Relaxed point defects in CoLi10As4O16 (Pm)

Each is one defect in a periodic cell, named by the atoms that it adds and removes. Nearby atoms may have rearranged, and its site needn't be the most stable one. Unless it was free, the lattice is the bulk crystal's, which may come from another functional.

One O vacancy (As16Co4Li40O63), relaxed in r2SCAN+U:
123
Lattice="10.7594 0 0.0069 16.111 0 9.9275 0 -12.6505 0" pbc="T T T"
Li 7.177 -11.15 0.016
Li 1.793 -11.148 0.01
Li 9.842 -9.491 0.016
Li 9.841 -3.158 0.015
Li 1.793 -1.502 0.01
Li 7.178 -1.5 0.016
O 4.396 -6.325 1.649
O 4.365 0 1.65
O 9.773 -6.325 1.652
O 9.775 0 1.657
O 7.201 -10.866 1.893
O 12.561 -10.883 1.932
O 7.199 -8.126 1.889
O 12.59 -8.139 1.892
O 7.199 -4.524 1.888
O 12.59 -4.511 1.892
O 7.201 -1.784 1.893
O 12.561 -1.767 1.932
O 4.746 -9.494 2.041
O 10.119 -9.487 2.021
O 4.747 -3.156 2.042
O 10.119 -3.163 2.021
Li 9.015 -11.131 2.412
Li 14.404 -11.105 2.368
As 6.412 -9.497 2.406
As 11.773 -9.493 2.406
Li 9.021 -7.862 2.368
Li 14.411 -7.867 2.367
Li 9.021 -4.788 2.368
Li 14.411 -4.783 2.368
As 6.412 -3.153 2.406
As 11.773 -3.157 2.405
Li 9.015 -1.519 2.413
Li 14.404 -1.544 2.368
O 11.784 -9.488 4.161
O 17.195 -9.499 4.166
O 11.784 -3.161 4.16
O 17.195 -3.151 4.166
O 9.127 -11.273 4.409
O 14.469 -11.265 4.409
O 9.105 -7.711 4.396
O 14.489 -7.714 4.4
O 9.105 -4.939 4.396
O 14.489 -4.936 4.4
O 9.127 -1.377 4.409
O 14.469 -1.384 4.409
O 11.525 -6.325 4.628
O 16.907 -6.325 4.634
O 16.893 0 4.603
Co 9.911 -9.515 4.825
Co 15.349 -9.486 4.823
Co 15.348 -3.164 4.822
Co 9.911 -3.135 4.826
Li 18.013 -11.155 4.873
Li 12.635 -10.998 4.902
Li 12.577 -7.857 4.861
Li 17.967 -7.862 4.875
Li 12.577 -4.793 4.86
Li 17.967 -4.788 4.876
Li 12.634 -1.651 4.901
Li 18.014 -1.495 4.874
As 10.139 0 4.933
As 9.912 -6.325 5.008
As 15.295 -6.325 5.013
As 15.295 0 5.015
O 20.579 0 6.643
O 15.111 -6.325 6.689
O 20.496 -6.325 6.692
O 15.115 0.001 6.69
O 12.465 -10.89 6.827
O 15.467 -9.495 6.84
O 12.493 -8.126 6.848
O 12.493 -4.524 6.848
O 15.467 -3.154 6.84
O 12.465 -1.76 6.827
O 17.859 -10.883 6.866
O 20.839 -9.478 6.851
O 17.862 -8.114 6.866
O 17.862 -4.536 6.866
O 20.839 -3.172 6.851
O 17.86 -1.767 6.867
Li 19.734 -11.118 7.404
As 22.457 -9.497 7.442
Li 17.029 -6.325 7.388
Li 22.411 -6.325 7.383
As 22.457 -3.153 7.442
Li 19.734 -1.532 7.404
Li 17.034 0 7.4
Li 14.334 -11.071 7.454
As 17.089 -9.499 7.453
Li 14.34 -7.913 7.451
Li 19.714 -7.909 7.455
Li 14.34 -4.737 7.451
Li 19.714 -4.741 7.455
As 17.088 -3.151 7.452
Li 14.334 -1.578 7.454
Li 22.364 0 7.455
O 17.05 -9.493 9.133
O 22.446 -9.506 9.121
O 17.05 -3.157 9.133
O 22.446 -3.144 9.121
O 19.797 -11.251 9.33
O 25.175 -11.253 9.342
O 19.804 -7.727 9.343
O 25.179 -7.725 9.343
O 16.806 -6.325 9.316
O 22.188 -6.325 9.314
O 19.804 -4.923 9.343
O 25.179 -4.925 9.342
O 19.797 -1.399 9.33
O 25.175 -1.396 9.342
O 16.804 0 9.324
O 22.185 0 9.349
Li 20.584 -9.493 9.926
Li 17.904 -7.834 9.926
Li 23.286 -7.835 9.929
As 20.599 -6.325 9.914
As 25.975 -6.325 9.917
Li 17.904 -4.816 9.926
Li 23.287 -4.815 9.929
Li 20.584 -3.156 9.927
As 20.585 0 9.916
As 25.972 0 9.923
